Relaxed structures: Fm-3m Ag(100) on Pnma SrSnO3(010)

4 cells of Ag(100) on 1 of SrSnO3(010), with [01-1] along [001]; the film is strained by −0.9% and −1.0% in the plane and +1.3% along its normal. The learned potential PET-MAD placed the film on the substrate, for up to three pairs of terminations. DFT then relaxed up to 6 Å on each side of the interface, with the rest of the substrate held and the rest of the film rigid, and the same atoms of each slab alone.

The interface (Ag24O30Sn10Sr10), relaxed in r2SCAN+rVV10:
74
Lattice="5.7181 0 0 0 5.7189 0 0 0 44.8" pbc="T T F"
O 0.296 0.087 6.953
O 2.564 2.946 6.954
Sr 0.093 2.667 7.129
Sr 2.773 5.524 7.129
O 4.541 4.031 8.75
O 4.036 1.17 8.753
Sn 2.87 2.846 8.967
Sn 5.71 5.705 8.966
O 1.186 1.665 9.246
O 1.673 4.523 9.244
Sr 2.837 0.162 11.024
O 3.232 2.777 10.996
Sr 0.024 3.024 11.023
O 5.347 5.635 10.995
O 1.242 1.615 12.735
O 1.617 4.475 12.735
Sn 0 0 13.018
Sn 2.859 2.859 13.018
O 4.101 1.244 13.3
O 4.476 4.103 13.3
O 0.38 0.071 15.038
Sr 5.689 2.712 15.038
O 2.479 2.93 15.038
Sr 2.888 5.571 15.038
O 4.101 1.244 16.776
O 4.476 4.103 16.776
Sn 0 0 17.058
Sn 2.859 2.859 17.058
O 1.242 1.615 17.34
O 1.617 4.475 17.34
Sr 2.83 0.148 19.078
O 3.24 2.789 19.078
Sr 0.029 3.007 19.078
O 5.338 5.648 19.078
O 1.246 1.61 20.806
O 1.614 4.47 20.806
Sn 2.859 2.858 21.091
Sn 0.001 5.718 21.092
O 4.107 1.248 21.384
O 4.471 4.107 21.384
O 0.391 0.058 23.106
Sr 5.688 2.714 23.128
O 2.468 2.917 23.103
Sr 2.891 5.574 23.128
O 4.161 1.293 24.805
O 4.418 4.15 24.805
Sn 2.855 2.834 25.102
Sn 0.005 5.693 25.107
O 1.22 1.621 25.38
O 1.646 4.483 25.378
Ag 4.304 1.529 27.561
Ag 4.327 4.39 27.561
Ag 1.451 1.574 27.672
Ag 1.464 4.433 27.672
Ag 0.011 0.118 29.646
Ag 2.902 2.977 29.645
Ag 2.895 0.12 29.659
Ag 0.018 2.979 29.659
Ag 1.456 1.546 31.712
Ag 4.316 1.546 31.723
Ag 1.457 4.405 31.712
Ag 4.315 4.405 31.723
Ag 0.027 0.115 33.772
Ag 2.886 0.115 33.772
Ag 0.027 2.975 33.772
Ag 2.886 2.975 33.772
Ag 1.455 1.543 35.847
Ag 4.314 1.543 35.847
Ag 1.455 4.403 35.847
Ag 4.314 4.403 35.847
Ag 0.024 0.115 37.884
Ag 2.884 0.115 37.884
Ag 0.024 2.975 37.884
Ag 2.884 2.975 37.884

The strained slab of Fm-3m Ag(100) alone (Ag24), relaxed in r2SCAN+rVV10:
24
Lattice="5.7181 0 0 0 5.7189 0 0 0 24" pbc="T T F"
Ag 1.458 1.499 6.853
Ag 4.317 1.499 6.853
Ag 1.458 4.359 6.853
Ag 4.317 4.359 6.853
Ag 0.029 0.068 8.89
Ag 2.889 0.068 8.89
Ag 0.029 2.928 8.89
Ag 2.889 2.928 8.89
Ag 1.46 1.498 10.966
Ag 4.319 1.498 10.966
Ag 1.46 4.357 10.966
Ag 4.319 4.357 10.966
Ag 0.032 0.069 13.034
Ag 2.891 0.069 13.034
Ag 0.032 2.928 13.034
Ag 2.891 2.928 13.034
Ag 1.459 1.497 15.11
Ag 4.318 1.497 15.11
Ag 1.459 4.356 15.11
Ag 4.318 4.356 15.11
Ag 0.029 0.069 17.147
Ag 2.888 0.069 17.147
Ag 0.029 2.928 17.147
Ag 2.888 2.928 17.147

The interface (Ag24O30Sn10Sr10), relaxed in r2SCAN+rVV10:
74
Lattice="5.7181 0 0 0 5.7189 0 0 0 44.8" pbc="T T F"
O 1.213 1.623 6.716
O 1.645 4.479 6.73
Sn 2.814 2.834 6.968
Sn 0.049 5.696 6.972
O 4.166 1.301 7.171
O 4.414 4.16 7.17
Sr 5.685 2.729 8.893
Sr 2.895 5.586 8.893
O 0.363 0.06 8.967
O 2.499 2.912 8.965
O 4.093 1.233 10.687
O 4.484 4.094 10.684
Sn 5.715 0 10.979
Sn 2.863 2.859 10.979
O 1.242 1.615 11.255
O 1.617 4.475 11.255
Sr 2.83 0.148 12.993
O 3.24 2.789 12.993
Sr 0.029 3.007 12.993
O 5.338 5.648 12.993
O 1.242 1.615 14.731
O 1.617 4.475 14.731
Sn 0 0 15.013
Sn 2.859 2.859 15.013
O 4.101 1.244 15.295
O 4.476 4.103 15.295
O 0.38 0.071 17.033
Sr 5.689 2.712 17.033
O 2.479 2.93 17.033
Sr 2.888 5.571 17.033
O 4.101 1.244 18.771
O 4.476 4.103 18.771
Sn 0 0 19.053
Sn 2.859 2.859 19.053
O 1.242 1.615 19.335
O 1.617 4.475 19.335
Sr 2.836 0.151 21.047
Sr 0.023 3.011 21.047
O 3.225 2.783 21.072
O 5.351 5.642 21.072
O 1.219 1.633 22.831
O 1.64 4.493 22.831
Sn 2.869 2.849 23.1
Sn 5.708 5.709 23.1
O 4.069 1.205 23.314
O 4.508 4.064 23.314
Sr 0.07 2.696 24.933
Sr 2.789 5.555 24.933
O 0.291 0.08 25.128
O 2.568 2.939 25.128
Ag 0.023 0.013 27.555
Ag 2.835 2.873 27.555
Ag 2.895 0.024 27.977
Ag 5.681 2.883 27.977
Ag 1.428 1.448 29.842
Ag 1.43 4.308 29.842
Ag 4.289 1.449 29.866
Ag 4.287 4.308 29.866
Ag 0.002 0.017 31.906
Ag 2.856 0.017 31.921
Ag 0.002 2.876 31.921
Ag 2.856 2.876 31.906
Ag 1.429 1.446 33.976
Ag 4.288 1.446 33.976
Ag 1.429 4.306 33.976
Ag 4.288 4.306 33.976
Ag 2.857 0.015 36.052
Ag 5.716 0.015 36.052
Ag 2.857 2.874 36.052
Ag 5.716 2.874 36.052
Ag 1.426 1.446 38.089
Ag 4.285 1.446 38.089
Ag 1.426 4.306 38.089
Ag 4.285 4.306 38.089
